Relaxed crystal structures

Cs4CdSb4As10 (C2), relaxed in r2SCAN+rVV10:
{"group": "C2", "cell": {"a": 10.845, "b": 10.552, "c": 13.773, "beta": 106.16}, "sites": [["Cd", "2a", 0, 0.0308, 0], ["As", "4c", 0.9702, 0.159, 0.1648], ["As", "4c", 0.1962, 0.9043, 0.1385], ["As", "4c", 0.1675, 0.0094, 0.4022], ["As", "4c", 0.1882, 0.0892, 0.2436], ["As", "4c", 0.9977, 0.8621, 0.3504], ["Sb", "4c", 0.8378, 0.9609, 0.1828], ["Sb", "4c", 1.015, 0.7655, 0.1701], ["Cs", "4c", 0.841, 0.2104, 0.3761], ["Cs", "2a", 0, 0.4271, 0], ["Cs", "2b", 0, 0.589, 0.5]]}

Cs4CdAs14 (C2), relaxed in r2SCAN+rVV10:
{"group": "C2", "cell": {"a": 11.502, "b": 9.097, "c": 14.672, "beta": 117.16}, "sites": [["Cd", "2a", 0, 0.06, 0], ["As", "4c", 0.8976, 0.1456, 0.1333], ["As", "4c", 0.216, 0.986, 0.1801], ["As", "4c", 0.14, 0.0228, 0.3995], ["As", "4c", 0.1284, 0.1619, 0.2572], ["As", "4c", 1.0299, 0.8066, 0.3139], ["As", "4c", 0.8658, 0.887, 0.1378], ["As", "4c", 1.0787, 0.7823, 0.1649], ["Cs", "4c", 0.7913, 0.0329, 0.3406], ["Cs", "2a", 0, 0.459, 0], ["Cs", "2b", 0, 0.4872, 0.5]]}

LiAl2SbTe2 (Cmc21), relaxed in r2SCAN+rVV10:
{"group": "Cmc2_1", "cell": {"a": 4.286, "b": 23.094, "c": 7.155}, "sites": [["Li", "4a", 0, 0.0564, 0.995], ["Al", "4a", 0, 0.3844, -0.0048], ["Al", "4a", 0, 0.7225, -0.023], ["Te", "4a", 0, 0.0583, 0.3782], ["Te", "4a", 0, 0.3848, 0.361], ["Sb", "4a", 0, 0.7217, 0.3519]]}

Li3Mg2Al7Sb4Te8 (P1), relaxed in r2SCAN+rVV10:
{"group": "P1", "cell": {"a": 8.685, "b": 11.75, "c": 7.192, "alpha": 90.02, "beta": 89.99, "gamma": 79.3}, "sites": [["Li", "1a", 0.9718, 0.1128, 0.995], ["Mg", "1a", 0.4644, 0.1198, 0.9911], ["Li", "1a", 0.0282, 0.8897, 0.4876], ["Li", "1a", 0.5211, 0.8848, 0.4813], ["Al", "1a", 0.8074, 0.771, 0.9892], ["Al", "1a", 0.2997, 0.7703, 0.988], ["Al", "1a", 0.1854, 0.232, 0.4746], ["Mg", "1a", 0.6961, 0.2292, 0.4846], ["Al", "1a", 0.6334, 0.4515, 0.9782], ["Al", "1a", 0.1339, 0.4538, 0.9713], ["Al", "1a", 0.3597, 0.5583, 0.4649], ["Al", "1a", 0.8547, 0.562, 0.4653], ["Te", "1a", 0.9829, 0.111, 0.368], ["Te", "1a", 0.4588, 0.1127, 0.3756], ["Te", "1a", 0.0249, 0.885, 0.8677], ["Te", "1a", 0.5249, 0.8841, 0.867], ["Te", "1a", 0.8051, 0.7785, 0.3526], ["Te", "1a", 0.2997, 0.7733, 0.3508], ["Te", "1a", 0.1805, 0.2373, 0.8459], ["Te", "1a", 0.6951, 0.2338, 0.8705], ["Sb", "1a", 0.6354, 0.4523, 0.3461], ["Sb", "1a", 0.1343, 0.4487, 0.3451], ["Sb", "1a", 0.3585, 0.5593, 0.8406], ["Sb", "1a", 0.8552, 0.5595, 0.8416]]}

Li3Zn2Al7Sb4Te8 (P1), relaxed in r2SCAN+rVV10:
{"group": "P1", "cell": {"a": 8.61, "b": 11.569, "c": 7.15, "alpha": 90.09, "beta": 89.98, "gamma": 79.24}, "sites": [["Li", "1a", 0.9718, 0.1128, 0.995], ["Zn", "1a", 0.4696, 0.1245, 0.9904], ["Li", "1a", 0.0268, 0.8908, 0.4842], ["Li", "1a", 0.5243, 0.8905, 0.4812], ["Al", "1a", 0.8059, 0.772, 0.9864], ["Al", "1a", 0.3034, 0.774, 0.9867], ["Al", "1a", 0.1898, 0.2286, 0.4718], ["Zn", "1a", 0.6927, 0.233, 0.4798], ["Al", "1a", 0.6355, 0.4429, 0.9729], ["Al", "1a", 0.1383, 0.4502, 0.968], ["Al", "1a", 0.3622, 0.5576, 0.4631], ["Al", "1a", 0.8557, 0.5579, 0.463], ["Te", "1a", 0.9711, 0.1159, 0.3697], ["Te", "1a", 0.4693, 0.1171, 0.3581], ["Te", "1a", 0.0259, 0.8855, 0.8643], ["Te", "1a", 0.5245, 0.8949, 0.8673], ["Te", "1a", 0.8046, 0.777, 0.3511], ["Te", "1a", 0.3035, 0.7761, 0.3509], ["Te", "1a", 0.1934, 0.2283, 0.8468], ["Te", "1a", 0.6931, 0.224, 0.8516], ["Sb", "1a", 0.6374, 0.4441, 0.3437], ["Sb", "1a", 0.1369, 0.4471, 0.3425], ["Sb", "1a", 0.3622, 0.5594, 0.8391], ["Sb", "1a", 0.8561, 0.5559, 0.8397]]}

Li3MgZnAl7Sb4Te8 (P1), relaxed in r2SCAN+rVV10:
{"group": "P1", "cell": {"a": 8.623, "b": 11.697, "c": 7.173, "alpha": 90.05, "beta": 89.99, "gamma": 79.35}, "sites": [["Li", "1a", 0.9718, 0.1128, 0.995], ["Mg", "1a", 0.4712, 0.1203, 0.9898], ["Li", "1a", 0.0284, 0.8916, 0.4845], ["Li", "1a", 0.5251, 0.8889, 0.4789], ["Al", "1a", 0.8105, 0.7702, 0.9876], ["Al", "1a", 0.3033, 0.7699, 0.9874], ["Al", "1a", 0.1881, 0.2305, 0.4733], ["Zn", "1a", 0.697, 0.236, 0.4809], ["Al", "1a", 0.6376, 0.4467, 0.9747], ["Al", "1a", 0.1372, 0.4517, 0.9698], ["Al", "1a", 0.3631, 0.5566, 0.4647], ["Al", "1a", 0.8572, 0.5585, 0.4644], ["Te", "1a", 0.9722, 0.1164, 0.3699], ["Te", "1a", 0.4701, 0.1184, 0.376], ["Te", "1a", 0.0282, 0.8852, 0.8663], ["Te", "1a", 0.5281, 0.8843, 0.8651], ["Te", "1a", 0.8072, 0.7756, 0.3515], ["Te", "1a", 0.3044, 0.7731, 0.351], ["Te", "1a", 0.184, 0.2346, 0.8454], ["Te", "1a", 0.6999, 0.2321, 0.8509], ["Sb", "1a", 0.6388, 0.4453, 0.3449], ["Sb", "1a", 0.1374, 0.4473, 0.3435], ["Sb", "1a", 0.3624, 0.558, 0.8402], ["Sb", "1a", 0.858, 0.558, 0.8405]]}

Li3MgBeAl7Sb4Te8 (P1), relaxed in r2SCAN+rVV10:
{"group": "P1", "cell": {"a": 8.556, "b": 11.641, "c": 7.136, "alpha": 89.93, "beta": 90, "gamma": 79.42}, "sites": [["Li", "1a", 0.9718, 0.1128, 0.995], ["Mg", "1a", 0.4835, 0.1194, 0.9879], ["Li", "1a", 0.0329, 0.8925, 0.4799], ["Li", "1a", 0.5332, 0.8914, 0.4752], ["Al", "1a", 0.8181, 0.7682, 0.9863], ["Al", "1a", 0.3108, 0.7686, 0.9871], ["Al", "1a", 0.1936, 0.2288, 0.4734], ["Be", "1a", 0.7019, 0.2327, 0.482], ["Al", "1a", 0.6457, 0.4418, 0.9756], ["Al", "1a", 0.1449, 0.4486, 0.9689], ["Al", "1a", 0.3749, 0.5523, 0.4639], ["Al", "1a", 0.8618, 0.5525, 0.4632], ["Te", "1a", 0.963, 0.122, 0.3723], ["Te", "1a", 0.486, 0.1236, 0.3771], ["Te", "1a", 0.0352, 0.8854, 0.8649], ["Te", "1a", 0.5356, 0.8838, 0.8628], ["Te", "1a", 0.8133, 0.7708, 0.3512], ["Te", "1a", 0.3133, 0.7708, 0.3519], ["Te", "1a", 0.1913, 0.2301, 0.8472], ["Te", "1a", 0.7064, 0.2315, 0.8275], ["Sb", "1a", 0.6488, 0.4303, 0.3484], ["Sb", "1a", 0.1451, 0.4455, 0.3434], ["Sb", "1a", 0.3707, 0.5561, 0.8405], ["Sb", "1a", 0.8646, 0.5556, 0.8402]]}
